Relaxed structures from a DFT study of the reaction O-H* + AlEt3 → O-AlEt2* + C2H6 (first ligand exchange) on hydroxylated monoclinic ZrO2(001), with 7.5 bridging OH per nm²

They can include metastable forms and reference structures, such as a clean host or a free molecule. Learned potentials proposed many of the starting structures, and made any amorphous part.

A slab (AlC6H31O72Zr32), relaxed in r2SCAN+rVV10 with the first 36 atoms held:
142
Lattice="10.2553 0 0 0 10.4642 0 0 0 27.5" pbc="T T F"
H 3.344 1.965 6.001
H 8.471 1.965 6.001
H 3.344 7.197 6
H 8.47 7.197 6.002
O 3.894 1.322 6.456
O 9.021 1.323 6.457
O 3.893 6.554 6.456
O 9.021 6.554 6.457
H 0.603 0.282 6.557
H 5.73 0.278 6.562
H 0.602 5.511 6.561
H 5.73 5.51 6.561
O 4.349 3.903 6.783
O 9.478 3.904 6.783
O 4.349 9.136 6.783
O 9.477 9.136 6.783
O 1.222 0.825 7.076
O 6.349 0.824 7.077
O 1.222 6.057 7.077
O 6.349 6.056 7.077
Zr 3.026 5.014 7.702
Zr 8.153 5.014 7.702
Zr 3.026 10.246 7.702
Zr 8.154 10.246 7.702
Zr 5.121 2.435 7.93
Zr 10.249 2.435 7.93
Zr 5.122 7.667 7.93
Zr 10.249 7.667 7.93
O 1.74 3.493 8.247
O 6.868 3.492 8.246
O 1.74 8.725 8.247
O 6.868 8.724 8.246
O 3.649 1.244 9.036
O 8.777 1.244 9.037
O 3.649 6.476 9.036
O 8.777 6.476 9.037
O 4.071 3.925 9.337
O 9.198 3.926 9.339
O 4.07 9.157 9.335
O 9.197 9.156 9.336
O 0.86 1.642 9.845
O 0.857 6.875 9.849
O 5.984 1.646 9.851
O 5.985 6.878 9.851
Zr 2.497 2.802 10.239
Zr 7.625 2.803 10.241
Zr 2.498 8.031 10.236
Zr 7.626 8.033 10.242
Zr 4.757 0.222 10.674
Zr 9.887 0.22 10.671
Zr 4.761 5.452 10.676
Zr 9.885 5.456 10.68
O 1.317 4.293 10.984
O 6.452 4.298 10.987
O 1.316 9.516 10.987
O 6.443 9.519 10.987
O 3.187 1.338 11.627
O 8.313 1.334 11.624
O 3.189 6.57 11.627
O 8.307 6.57 11.649
O 3.665 3.878 11.916
O 8.789 3.878 11.92
O 3.66 9.107 11.914
O 8.789 9.108 11.916
O 0.399 0.917 12.561
O 5.518 0.905 12.574
O 5.522 6.141 12.582
O 0.392 6.151 12.577
Zr 2.094 4.991 12.874
Zr 7.224 4.994 12.881
Zr 2.092 10.223 12.87
Zr 7.224 10.232 12.866
Zr 4.35 2.424 13.309
Zr 9.488 2.421 13.303
Zr 4.334 7.65 13.306
Zr 9.471 7.656 13.325
O 6.055 3.506 13.644
O 0.902 3.526 13.655
O 0.868 8.788 13.681
O 6.019 8.757 13.672
O 2.766 1.295 14.218
O 7.906 1.305 14.215
O 2.761 6.53 14.219
O 7.873 6.531 14.287
O 3.223 3.986 14.493
O 8.385 4 14.508
O 3.208 9.213 14.487
O 8.331 9.232 14.487
O 5.064 1.786 15.318
O 10.2 1.769 15.321
O 5.058 7.011 15.333
O 10.175 7.018 15.317
Zr 1.725 2.775 15.607
Zr 6.859 2.754 15.591
Zr 1.711 8.027 15.622
Zr 6.811 8.034 15.582
Zr 3.798 0.221 15.847
Zr 8.941 0.213 15.855
Zr 8.962 5.434 15.867
Zr 3.783 5.456 15.861
O 5.632 4.43 16.306
O 0.561 4.483 16.314
O 5.663 9.722 16.327
O 0.536 9.696 16.418
H 6.263 5.098 16.647
H 6.302 10.377 16.697
O 7.517 1.226 16.758
O 2.461 1.316 16.786
H 1.161 5.106 16.778
O 2.397 6.531 16.766
O 7.466 6.433 16.889
H 1.158 10.29 16.883
O 8.146 3.824 16.995
O 8.133 9.011 16.961
O 2.965 3.89 17.072
O 2.994 9.108 17.054
H 3.5 3.27 17.575
H 3.525 8.508 17.594
H 10.045 7.116 17.788
H 7.878 3.916 17.922
H 8.265 8.702 17.869
H 4.539 6.834 18.289
H 5.355 8.392 18.353
H 5.831 3.162 18.586
Al 7.084 6.487 18.727
H 9.909 5.646 18.781
C 9.958 6.744 18.818
C 5.314 7.405 18.831
H 0.66 6.983 19.293
H 4.81 4.335 19.402
C 5.745 3.772 19.491
C 8.724 7.343 19.504
H 8.83 8.437 19.556
C 6.945 4.713 19.668
H 7.872 4.123 19.751
H 5.628 3.077 20.328
C 4.852 7.57 20.289
H 3.894 8.091 20.382
H 8.723 7.043 20.559
H 6.873 5.147 20.679
H 4.738 6.601 20.782
H 5.584 8.138 20.871

A slab (AlC6H31O72Zr32), relaxed in r2SCAN+rVV10 with the first 36 atoms held:
142
Lattice="10.2553 0 0 0 10.4642 0 0 0 27.5" pbc="T T F"
H 3.344 1.965 6.001
H 8.471 1.965 6.001
H 3.344 7.197 6
H 8.47 7.197 6.002
O 3.894 1.322 6.456
O 9.021 1.323 6.457
O 3.893 6.554 6.456
O 9.021 6.554 6.457
H 0.603 0.282 6.557
H 5.73 0.278 6.562
H 0.602 5.511 6.561
H 5.73 5.51 6.561
O 4.349 3.903 6.783
O 9.478 3.904 6.783
O 4.349 9.136 6.783
O 9.477 9.136 6.783
O 1.222 0.825 7.076
O 6.349 0.824 7.077
O 1.222 6.057 7.077
O 6.349 6.056 7.077
Zr 3.026 5.014 7.702
Zr 8.153 5.014 7.702
Zr 3.026 10.246 7.702
Zr 8.154 10.246 7.702
Zr 5.121 2.435 7.93
Zr 10.249 2.435 7.93
Zr 5.122 7.667 7.93
Zr 10.249 7.667 7.93
O 1.74 3.493 8.247
O 6.868 3.492 8.246
O 1.74 8.725 8.247
O 6.868 8.724 8.246
O 3.649 1.244 9.036
O 8.777 1.244 9.037
O 3.649 6.476 9.036
O 8.777 6.476 9.037
O 4.071 3.925 9.337
O 9.197 3.926 9.339
O 4.07 9.158 9.336
O 9.196 9.156 9.336
O 0.859 1.642 9.845
O 0.857 6.875 9.848
O 5.987 6.875 9.849
O 5.985 1.645 9.85
Zr 2.497 2.802 10.239
Zr 7.625 2.802 10.241
Zr 2.498 8.032 10.237
Zr 7.625 8.033 10.242
Zr 4.757 0.223 10.674
Zr 9.886 0.221 10.672
Zr 4.762 5.452 10.675
Zr 9.885 5.456 10.68
O 1.317 4.293 10.984
O 6.449 4.293 10.99
O 1.316 9.517 10.986
O 6.443 9.519 10.988
O 3.187 1.338 11.627
O 8.313 1.335 11.625
O 3.189 6.569 11.627
O 8.308 6.57 11.648
O 3.663 3.879 11.917
O 8.788 3.879 11.921
O 3.661 9.107 11.915
O 8.789 9.109 11.917
O 0.399 0.918 12.562
O 5.52 0.909 12.575
O 5.525 6.144 12.574
O 0.393 6.153 12.575
Zr 2.094 4.992 12.875
Zr 7.225 4.996 12.882
Zr 2.093 10.222 12.87
Zr 7.223 10.229 12.867
Zr 4.349 2.425 13.311
Zr 9.485 2.422 13.304
Zr 4.337 7.647 13.303
Zr 9.473 7.657 13.325
O 0.898 3.53 13.657
O 6.042 3.524 13.658
O 0.872 8.787 13.68
O 6.022 8.752 13.67
O 2.764 1.293 14.218
O 7.902 1.306 14.216
O 2.763 6.529 14.219
O 7.878 6.532 14.286
O 3.22 3.984 14.495
O 8.378 4.001 14.508
O 3.212 9.21 14.49
O 8.332 9.231 14.489
O 5.058 1.792 15.317
O 10.197 1.771 15.321
O 5.076 6.986 15.318
O 10.183 7.015 15.315
Zr 1.722 2.776 15.606
Zr 6.855 2.757 15.594
Zr 1.716 8.026 15.619
Zr 6.816 8.032 15.588
Zr 3.797 0.224 15.847
Zr 8.935 0.218 15.854
Zr 8.966 5.435 15.869
Zr 3.789 5.45 15.862
O 0.565 4.484 16.319
O 5.666 9.729 16.297
O 5.623 4.406 16.372
O 0.528 9.694 16.408
H 6.26 5.057 16.731
H 6.297 10.382 16.687
O 7.509 1.232 16.76
O 2.465 1.326 16.788
H 1.161 5.089 16.806
O 2.433 6.544 16.773
O 7.502 6.449 16.896
H 1.149 10.28 16.882
O 8.158 3.816 16.987
O 8.127 9.028 16.971
O 2.956 3.892 17.078
O 2.971 9.125 17.056
H 3.486 3.251 17.559
H 3.466 8.533 17.636
H 10.124 7.082 17.793
H 5.075 7.807 17.756
H 7.938 3.811 17.927
H 8.318 8.7 17.862
Al 7.137 6.596 18.74
H 9.927 5.636 18.809
C 10.022 6.732 18.829
C 5.433 7.651 18.784
H 6.277 9.651 19.043
H 6.225 4.129 19.055
H 0.733 6.94 19.301
H 4.659 7.028 19.255
C 8.814 7.393 19.5
H 8.969 8.48 19.542
C 5.522 9.006 19.501
H 4.58 9.567 19.506
C 6.907 4.801 19.594
H 7.858 4.254 19.705
H 5.819 8.872 20.545
H 8.789 7.104 20.559
C 6.345 5.021 21.011
H 5.368 5.51 20.979
H 6.22 4.088 21.569
H 7 5.662 21.608

A slab (AlC6H31O72Zr32), relaxed in r2SCAN+rVV10 with the first 36 atoms held:
142
Lattice="10.2553 0 0 0 10.4642 0 0 0 27.5" pbc="T T F"
H 3.344 1.965 6.001
H 8.471 1.965 6.001
H 3.344 7.197 6
H 8.47 7.197 6.002
O 3.894 1.322 6.456
O 9.021 1.323 6.457
O 3.893 6.554 6.456
O 9.021 6.554 6.457
H 0.603 0.282 6.557
H 5.73 0.278 6.562
H 0.602 5.511 6.561
H 5.73 5.51 6.561
O 4.349 3.903 6.783
O 9.478 3.904 6.783
O 4.349 9.136 6.783
O 9.477 9.136 6.783
O 1.222 0.825 7.076
O 6.349 0.824 7.077
O 1.222 6.057 7.077
O 6.349 6.056 7.077
Zr 3.026 5.014 7.702
Zr 8.153 5.014 7.702
Zr 3.026 10.246 7.702
Zr 8.154 10.246 7.702
Zr 5.121 2.435 7.93
Zr 10.249 2.435 7.93
Zr 5.122 7.667 7.93
Zr 10.249 7.667 7.93
O 1.74 3.493 8.247
O 6.868 3.492 8.246
O 1.74 8.725 8.247
O 6.868 8.724 8.246
O 3.649 1.244 9.036
O 8.777 1.244 9.037
O 3.649 6.476 9.036
O 8.777 6.476 9.037
O 4.069 3.924 9.335
O 9.197 3.924 9.333
O 4.072 9.158 9.338
O 9.195 9.158 9.342
O 5.99 1.638 9.847
O 0.86 6.876 9.846
O 5.988 6.871 9.84
O 0.856 1.644 9.85
Zr 2.497 2.799 10.238
Zr 7.627 2.798 10.239
Zr 2.497 8.035 10.24
Zr 7.62 8.036 10.241
Zr 4.764 0.222 10.679
Zr 9.887 0.223 10.682
Zr 4.754 5.456 10.67
Zr 9.887 5.453 10.669
O 1.315 4.285 10.986
O 6.437 4.279 10.987
O 1.32 9.528 10.982
O 6.445 9.52 11.001
O 3.19 1.337 11.631
O 3.185 6.568 11.627
O 8.315 6.569 11.62
O 8.307 1.336 11.652
O 3.656 3.877 11.918
O 8.787 3.87 11.906
O 3.666 9.109 11.921
O 8.787 9.115 11.928
O 5.535 6.164 12.546
O 0.395 0.914 12.577
O 5.531 0.927 12.578
O 0.392 6.146 12.564
Zr 2.085 4.986 12.873
Zr 7.226 5.002 12.851
Zr 2.1 10.224 12.878
Zr 7.224 10.229 12.896
Zr 4.327 2.416 13.312
Zr 9.465 2.413 13.323
Zr 4.351 7.648 13.307
Zr 9.488 7.664 13.303
O 0.915 8.752 13.643
O 0.864 3.541 13.676
O 5.985 3.574 13.688
O 6.033 8.763 13.672
O 2.756 1.292 14.226
O 2.773 6.521 14.215
O 7.904 6.537 14.206
O 7.867 1.305 14.292
O 3.195 3.975 14.497
O 8.335 3.994 14.461
O 3.234 9.215 14.51
O 8.372 9.248 14.529
O 5.049 1.78 15.321
O 10.169 1.768 15.336
O 5.098 6.952 15.295
O 10.21 7.007 15.301
Zr 1.698 2.784 15.622
Zr 6.809 2.821 15.564
Zr 1.734 8 15.587
Zr 6.858 7.989 15.586
Zr 8.957 5.45 15.82
Zr 3.784 0.23 15.886
Zr 8.924 0.236 15.933
Zr 3.802 5.436 15.855
O 0.5 9.637 16.309
O 5.635 4.443 16.446
O 0.553 4.481 16.382
O 5.597 9.583 16.359
O 2.411 1.313 16.777
H 6.281 5.091 16.797
O 2.481 6.548 16.783
O 7.607 6.518 16.776
O 7.437 1.31 16.876
O 8.152 3.824 16.913
H 1.167 5.067 16.864
H 1.082 10.159 16.891
H 6.141 10.039 17.021
O 2.973 3.873 17.073
O 2.9 9.13 17.091
O 8.039 9.109 17.073
H 3.485 3.24 17.582
H 3.427 8.489 17.576
H 8.493 8.506 17.667
H 0.059 1.015 17.941
H 8.009 3.69 17.863
H 4.884 1.202 17.996
Al 7.706 1.284 18.716
C 9.674 0.821 18.82
H 9.953 9.105 18.906
C 4.887 0.818 19.035
H 6.224 9.566 19.011
H 3.999 0.189 19.147
H 6.611 3.693 19.179
H 9.183 4.319 19.301
C 6.219 0.132 19.384
H 9.994 1.669 19.445
C 10.137 9.996 19.512
H 4.724 1.712 19.643
C 7.386 3.063 19.643
H 0.953 9.998 19.735
C 8.556 3.945 20.119
H 6.277 0.035 20.475
H 6.876 2.691 20.544
H 9.606 9.848 20.455
H 8.221 4.819 20.684
H 9.227 3.38 20.77

A slab (AlC6H31O72Zr32), relaxed in r2SCAN+rVV10 with the first 36 atoms held:
142
Lattice="10.2553 0 0 0 10.4642 0 0 0 27.5" pbc="T T F"
H 3.344 1.965 6.001
H 8.471 1.965 6.001
H 3.344 7.197 6
H 8.47 7.197 6.002
O 3.894 1.322 6.456
O 9.021 1.323 6.457
O 3.894 6.554 6.456
O 9.021 6.554 6.456
H 0.603 0.282 6.557
H 5.73 0.278 6.562
H 0.602 5.511 6.561
H 5.73 5.51 6.561
O 4.349 3.903 6.783
O 9.478 3.904 6.783
O 4.349 9.136 6.783
O 9.477 9.136 6.783
O 1.222 0.825 7.076
O 6.349 0.824 7.078
O 1.222 6.057 7.077
O 6.349 6.056 7.077
Zr 3.026 5.014 7.702
Zr 8.153 5.014 7.702
Zr 3.026 10.246 7.702
Zr 8.154 10.246 7.702
Zr 5.121 2.435 7.93
Zr 10.249 2.435 7.93
Zr 5.122 7.667 7.93
Zr 10.249 7.667 7.93
O 1.74 3.493 8.247
O 6.868 3.492 8.246
O 1.74 8.725 8.247
O 6.868 8.724 8.246
O 3.649 1.244 9.036
O 8.777 1.244 9.037
O 3.649 6.476 9.036
O 8.777 6.476 9.036
O 4.072 3.926 9.338
O 9.195 3.926 9.341
O 4.069 9.155 9.336
O 9.197 9.156 9.333
O 0.86 1.644 9.847
O 5.988 1.64 9.841
O 5.99 6.87 9.847
O 0.855 6.877 9.851
Zr 2.497 2.803 10.24
Zr 7.62 2.804 10.241
Zr 2.497 8.031 10.238
Zr 7.628 8.03 10.24
Zr 4.755 0.224 10.671
Zr 9.887 0.22 10.669
Zr 4.764 5.454 10.679
Zr 9.887 5.455 10.683
O 1.321 4.297 10.981
O 6.446 4.289 11
O 1.316 9.518 10.986
O 6.437 9.509 10.988
O 3.185 1.336 11.626
O 8.315 1.337 11.62
O 3.19 6.569 11.631
O 8.307 6.568 11.652
O 3.666 3.877 11.92
O 8.787 3.883 11.927
O 3.656 9.109 11.919
O 8.787 9.102 11.907
O 5.534 0.929 12.547
O 0.392 0.913 12.565
O 0.394 6.145 12.58
O 5.53 6.159 12.579
Zr 2.101 4.993 12.877
Zr 7.224 4.997 12.896
Zr 2.085 10.218 12.873
Zr 7.225 10.232 12.852
Zr 4.351 2.416 13.306
Zr 9.489 2.432 13.302
Zr 4.329 7.649 13.314
Zr 9.464 7.646 13.325
O 0.918 3.517 13.639
O 6.036 3.525 13.666
O 0.864 8.772 13.676
O 5.986 8.805 13.693
O 2.773 1.289 14.214
O 7.906 1.305 14.205
O 2.756 6.524 14.227
O 7.867 6.537 14.292
O 3.236 3.984 14.508
O 8.373 4.017 14.525
O 3.196 9.207 14.497
O 8.333 9.226 14.463
O 5.097 1.719 15.293
O 10.21 1.779 15.302
O 5.049 7.014 15.326
O 10.166 7.005 15.34
Zr 1.735 2.768 15.585
Zr 6.86 2.752 15.582
Zr 1.698 8.017 15.623
Zr 6.81 8.052 15.572
Zr 8.958 0.218 15.819
Zr 3.804 0.203 15.855
Zr 3.783 5.462 15.885
Zr 8.928 5.464 15.931
O 0.511 4.419 16.296
O 5.596 4.35 16.346
O 0.556 9.718 16.38
O 5.636 9.674 16.449
O 2.479 1.312 16.782
O 7.6 1.278 16.773
O 2.405 6.542 16.777
H 6.284 10.319 16.804
H 1.095 4.958 16.862
O 7.436 6.533 16.874
O 8.159 9.054 16.917
H 1.172 10.311 16.853
H 6.146 4.815 16.997
O 2.903 3.894 17.087
O 8.044 3.868 17.059
O 2.975 9.103 17.072
H 3.433 3.256 17.573
H 3.486 8.47 17.583
H 8.456 3.305 17.718
H 8.074 8.921 17.873
H 0.087 6.229 18.035
H 4.866 6.426 18.012
Al 7.691 6.458 18.71
H 10.056 3.811 18.792
C 9.653 5.971 18.858
H 6.19 4.289 18.959
C 4.871 6.013 19.04
H 3.976 5.391 19.141
H 6.555 8.797 19.329
C 6.196 5.306 19.364
C 10.091 4.646 19.497
H 9.911 6.781 19.56
C 7.441 8.229 19.647
H 8.289 8.928 19.552
H 4.721 6.894 19.672
H 0.864 4.677 19.869
H 9.447 4.381 20.339
H 6.259 5.17 20.45
C 7.311 7.929 21.153
H 6.41 7.352 21.368
H 8.158 7.341 21.522
H 7.267 8.838 21.761

A slab (AlC4H25O72Zr32), relaxed in r2SCAN+rVV10 with the first 36 atoms held:
134
Lattice="10.2553 0 0 0 10.4642 0 0 0 27.5" pbc="T T F"
H 3.344 1.965 6.001
H 8.471 1.965 6.001
H 3.344 7.197 6
H 8.47 7.197 6.002
O 3.894 1.322 6.456
O 9.021 1.323 6.457
O 3.893 6.554 6.456
O 9.021 6.554 6.457
H 0.603 0.282 6.557
H 5.73 0.278 6.562
H 0.602 5.511 6.561
H 5.73 5.51 6.561
O 4.349 3.903 6.783
O 9.478 3.904 6.783
O 4.349 9.136 6.783
O 9.477 9.136 6.783
O 1.222 0.825 7.076
O 6.349 0.824 7.077
O 1.222 6.057 7.077
O 6.349 6.056 7.077
Zr 3.026 5.014 7.702
Zr 8.153 5.014 7.702
Zr 3.026 10.246 7.702
Zr 8.154 10.246 7.702
Zr 5.121 2.435 7.93
Zr 10.249 2.435 7.93
Zr 5.122 7.667 7.93
Zr 10.249 7.667 7.93
O 1.74 3.493 8.247
O 6.868 3.492 8.246
O 1.74 8.725 8.247
O 6.868 8.724 8.246
O 3.649 1.244 9.036
O 8.777 1.244 9.037
O 3.649 6.476 9.036
O 8.777 6.476 9.037
O 4.07 3.925 9.342
O 9.195 3.922 9.343
O 4.067 9.157 9.338
O 9.197 9.155 9.337
O 0.866 1.631 9.835
O 5.988 1.642 9.844
O 0.867 6.861 9.831
O 5.988 6.872 9.85
Zr 2.497 2.797 10.239
Zr 7.62 2.805 10.247
Zr 2.494 8.031 10.236
Zr 7.625 8.034 10.24
Zr 4.759 0.225 10.672
Zr 9.884 0.226 10.673
Zr 4.766 5.453 10.683
Zr 9.886 5.457 10.671
O 1.307 4.271 11
O 6.444 4.285 11.006
O 1.302 9.503 11
O 6.438 9.515 10.991
O 3.19 1.337 11.623
O 8.313 1.34 11.631
O 3.191 6.572 11.632
O 8.317 6.568 11.628
O 3.659 3.878 11.929
O 8.788 3.885 11.941
O 3.655 9.117 11.917
O 8.784 9.113 11.918
O 0.409 0.948 12.548
O 0.425 6.182 12.53
O 5.532 0.928 12.563
O 5.525 6.152 12.587
Zr 2.086 4.99 12.87
Zr 7.233 4.999 12.908
Zr 2.089 10.236 12.872
Zr 7.22 10.222 12.876
Zr 4.359 2.419 13.318
Zr 9.467 2.418 13.319
Zr 9.469 7.637 13.303
Zr 4.34 7.666 13.3
O 0.867 3.571 13.701
O 6.02 3.555 13.7
O 0.859 8.814 13.713
O 6 8.779 13.675
O 2.781 1.292 14.212
O 7.888 1.295 14.226
O 2.759 6.531 14.239
O 7.913 6.535 14.225
O 3.218 3.98 14.505
O 3.198 9.214 14.496
O 8.334 9.209 14.499
O 8.364 3.991 14.557
O 10.25 6.938 15.24
O 10.215 1.706 15.288
O 5.082 1.769 15.336
O 5.035 7.016 15.326
Zr 1.661 2.808 15.622
Zr 6.863 2.787 15.633
Zr 1.702 8.02 15.573
Zr 6.841 7.993 15.603
Zr 3.853 5.429 15.807
Zr 3.787 0.243 15.856
Zr 8.925 0.199 15.857
Zr 8.994 5.435 15.961
O 5.641 4.454 16.395
O 0.503 9.628 16.422
O 5.605 9.649 16.415
O 0.51 4.326 16.49
O 7.469 6.472 16.734
O 2.465 1.347 16.791
O 7.615 1.311 16.793
H 6.278 5.101 16.783
O 2.417 6.446 16.844
H 6.23 10.206 16.912
O 2.943 9.081 17.048
H 1.107 10.166 16.964
O 2.956 3.946 17.079
O 8.057 3.878 17.136
O 8.057 9.09 17.058
H 3.523 8.489 17.534
H 8.584 3.224 17.602
H 9.669 7.263 17.559
H 3.399 3.35 17.689
H 8.495 8.517 17.696
Al 1.323 5.295 17.824
C 10.093 6.615 18.334
H 9.233 6.145 18.829
H 1.369 8.088 18.915
H 4.057 4.906 19.328
C 0.509 7.572 19.348
H 1.936 3.484 19.546
C 1.896 4.582 19.589
H 10.078 8.346 19.71
C 3.262 5.113 20.054
H 3.243 6.199 20.189
H 0.865 7.029 20.225
H 1.149 4.806 20.359
H 3.591 4.681 21.004

A slab (AlC4H25O72Zr32), relaxed in r2SCAN+rVV10 with the first 36 atoms held:
134
Lattice="10.2553 0 0 0 10.4642 0 0 0 27.5" pbc="T T F"
H 3.344 1.965 6.001
H 8.471 1.965 6.001
H 3.344 7.197 6
H 8.47 7.197 6.002
O 3.894 1.322 6.456
O 9.021 1.323 6.457
O 3.893 6.554 6.456
O 9.021 6.554 6.457
H 0.603 0.282 6.557
H 5.73 0.278 6.562
H 0.602 5.511 6.561
H 5.73 5.51 6.561
O 4.349 3.903 6.783
O 9.478 3.904 6.783
O 4.349 9.136 6.783
O 9.477 9.136 6.783
O 1.222 0.825 7.076
O 6.349 0.824 7.077
O 1.222 6.057 7.077
O 6.349 6.056 7.077
Zr 3.026 5.014 7.702
Zr 8.153 5.014 7.702
Zr 3.026 10.246 7.702
Zr 8.154 10.246 7.702
Zr 5.121 2.435 7.93
Zr 10.249 2.435 7.93
Zr 5.122 7.667 7.93
Zr 10.249 7.667 7.93
O 1.74 3.493 8.247
O 6.868 3.492 8.246
O 1.74 8.725 8.247
O 6.868 8.724 8.246
O 3.649 1.244 9.036
O 8.777 1.244 9.037
O 3.649 6.476 9.036
O 8.777 6.476 9.037
O 4.07 3.925 9.343
O 9.195 3.922 9.342
O 4.067 9.156 9.337
O 9.197 9.155 9.337
O 0.866 1.632 9.836
O 5.988 1.642 9.844
O 0.866 6.862 9.831
O 5.988 6.872 9.85
Zr 2.497 2.798 10.24
Zr 7.62 2.805 10.246
Zr 2.494 8.031 10.236
Zr 7.624 8.034 10.24
Zr 4.759 0.224 10.672
Zr 9.884 0.225 10.672
Zr 4.765 5.453 10.684
Zr 9.887 5.456 10.67
O 1.31 4.275 10.997
O 6.443 4.286 11.006
O 1.303 9.503 10.999
O 6.438 9.515 10.991
O 3.191 1.337 11.623
O 8.313 1.339 11.63
O 3.19 6.572 11.634
O 8.318 6.569 11.628
O 3.659 3.879 11.931
O 8.787 3.884 11.937
O 3.656 9.116 11.917
O 8.784 9.114 11.919
O 0.408 0.944 12.547
O 0.424 6.179 12.533
O 5.532 0.928 12.562
O 5.525 6.153 12.587
Zr 2.087 4.99 12.872
Zr 7.233 4.999 12.906
Zr 2.09 10.235 12.872
Zr 7.219 10.221 12.877
Zr 4.36 2.418 13.318
Zr 9.466 2.416 13.315
Zr 9.47 7.639 13.303
Zr 4.339 7.666 13.302
O 0.875 3.559 13.688
O 6.02 3.556 13.698
O 0.861 8.814 13.714
O 5.998 8.78 13.677
O 2.782 1.29 14.21
O 7.888 1.296 14.226
O 2.757 6.529 14.244
O 7.913 6.535 14.226
O 3.22 3.977 14.515
O 8.365 3.992 14.549
O 3.198 9.212 14.496
O 8.334 9.21 14.501
O 10.247 6.949 15.24
O 10.215 1.705 15.284
O 5.087 1.766 15.331
O 5.032 7.017 15.33
Zr 1.658 2.808 15.616
Zr 6.867 2.786 15.631
Zr 1.702 8.02 15.577
Zr 6.841 7.994 15.606
Zr 3.851 5.43 15.812
Zr 3.79 0.245 15.853
Zr 8.926 0.2 15.859
Zr 8.992 5.44 15.951
O 0.51 4.341 16.442
O 5.639 4.454 16.398
O 0.507 9.63 16.424
O 5.606 9.65 16.418
O 7.467 6.475 16.737
O 7.611 1.308 16.79
O 2.479 1.358 16.788
H 6.278 5.103 16.781
O 2.417 6.444 16.857
H 6.232 10.209 16.912
O 2.946 9.085 17.048
H 1.105 10.159 16.981
O 8.065 3.877 17.126
O 2.93 3.964 17.106
O 8.059 9.091 17.06
H 3.535 8.496 17.525
H 8.609 3.235 17.593
H 9.661 7.253 17.555
H 3.363 3.349 17.705
H 8.496 8.515 17.697
Al 1.313 5.266 17.815
C 10.109 6.62 18.33
H 0.858 2.384 18.696
H 1.398 8.111 18.825
H 9.262 6.164 18.859
C 0.558 7.599 19.3
H 9.816 3.356 19.402
C 0.61 3.065 19.521
C 1.526 4.304 19.548
H 10.138 8.377 19.674
H 2.55 3.984 19.776
H 0.952 7.078 20.174
H 0.665 2.471 20.439
H 1.224 4.925 20.397

A slab (AlC4H25O72Zr32), relaxed in r2SCAN+rVV10 with the first 36 atoms held:
134
Lattice="10.2553 0 0 0 10.4642 0 0 0 27.5" pbc="T T F"
H 3.344 1.965 6.001
H 8.471 1.965 6.001
H 3.344 7.197 6
H 8.47 7.197 6.002
O 3.894 1.322 6.456
O 9.021 1.323 6.457
O 3.893 6.554 6.456
O 9.021 6.554 6.457
H 0.603 0.282 6.557
H 5.73 0.278 6.562
H 0.602 5.511 6.561
H 5.73 5.51 6.561
O 4.349 3.903 6.783
O 9.478 3.904 6.783
O 4.349 9.136 6.783
O 9.477 9.136 6.783
O 1.222 0.825 7.076
O 6.349 0.824 7.077
O 1.222 6.057 7.077
O 6.349 6.056 7.077
Zr 3.026 5.014 7.702
Zr 8.153 5.014 7.702
Zr 3.026 10.246 7.702
Zr 8.154 10.246 7.702
Zr 5.121 2.435 7.93
Zr 10.249 2.435 7.93
Zr 5.122 7.667 7.93
Zr 10.249 7.667 7.93
O 1.74 3.493 8.247
O 6.868 3.492 8.246
O 1.74 8.725 8.247
O 6.868 8.724 8.246
O 3.649 1.244 9.036
O 8.777 1.244 9.037
O 3.649 6.476 9.036
O 8.777 6.476 9.037
O 4.071 3.925 9.343
O 9.194 3.922 9.343
O 4.068 9.157 9.337
O 9.197 9.155 9.337
O 0.867 1.632 9.835
O 5.988 1.642 9.844
O 0.866 6.862 9.832
O 5.988 6.871 9.851
Zr 2.497 2.797 10.239
Zr 7.618 2.805 10.247
Zr 2.494 8.03 10.235
Zr 7.625 8.034 10.24
Zr 4.758 0.224 10.671
Zr 9.884 0.226 10.672
Zr 4.768 5.452 10.685
Zr 9.886 5.457 10.671
O 1.31 4.276 10.995
O 6.444 4.284 11.011
O 1.302 9.503 10.998
O 6.436 9.513 10.991
O 3.19 1.336 11.623
O 8.312 1.341 11.631
O 3.192 6.572 11.632
O 8.316 6.568 11.631
O 3.66 3.877 11.93
O 8.788 3.887 11.942
O 3.653 9.116 11.916
O 8.783 9.113 11.918
O 0.407 0.945 12.544
O 0.424 6.18 12.532
O 5.532 0.928 12.561
O 5.526 6.152 12.59
Zr 2.085 4.988 12.868
Zr 7.238 5 12.915
Zr 2.087 10.236 12.869
Zr 7.219 10.22 12.875
Zr 4.363 2.418 13.317
Zr 9.463 2.419 13.317
Zr 9.465 7.635 13.305
Zr 4.337 7.664 13.298
O 0.877 3.557 13.685
O 6.023 3.554 13.701
O 0.856 8.814 13.711
O 5.993 8.783 13.678
O 2.785 1.29 14.211
O 7.885 1.295 14.225
O 2.756 6.53 14.237
O 7.91 6.537 14.233
O 3.221 3.978 14.51
O 3.196 9.214 14.495
O 8.33 9.207 14.499
O 8.369 3.991 14.565
O 10.248 6.94 15.24
O 10.224 1.69 15.27
O 5.088 1.763 15.333
O 5.023 7.021 15.33
Zr 1.667 2.788 15.605
Zr 6.866 2.795 15.634
Zr 1.697 8.023 15.57
Zr 6.834 7.991 15.603
Zr 8.925 0.201 15.849
Zr 3.843 5.433 15.807
Zr 3.794 0.236 15.856
Zr 8.998 5.45 15.991
O 5.629 4.456 16.394
O 0.502 9.633 16.419
O 5.604 9.65 16.424
O 0.499 4.28 16.459
O 7.437 6.467 16.737
O 2.476 1.344 16.792
O 7.627 1.322 16.793
H 6.268 5.117 16.762
O 2.383 6.432 16.837
H 6.235 10.207 16.913
O 2.935 9.071 17.047
O 8.057 9.091 17.049
H 1.111 10.176 16.95
O 8.047 3.885 17.15
O 2.933 3.96 17.096
H 9.576 7.269 17.521
H 8.575 3.221 17.602
H 3.489 8.486 17.569
H 3.376 3.356 17.698
H 8.463 8.569 17.747
Al 1.302 5.241 17.787
C 10.046 6.6 18.249
H 0.585 7.267 18.632
H 8.311 5.59 19.129
C 9.07 6.323 19.403
H 2.327 3.711 19.637
C 1.78 4.662 19.625
H 8.539 7.224 19.733
H 3.561 5.931 19.799
H 0.881 4.471 20.22
C 2.626 5.731 20.335
H 9.603 5.939 20.274
H 2.094 6.686 20.404
H 2.902 5.45 21.356
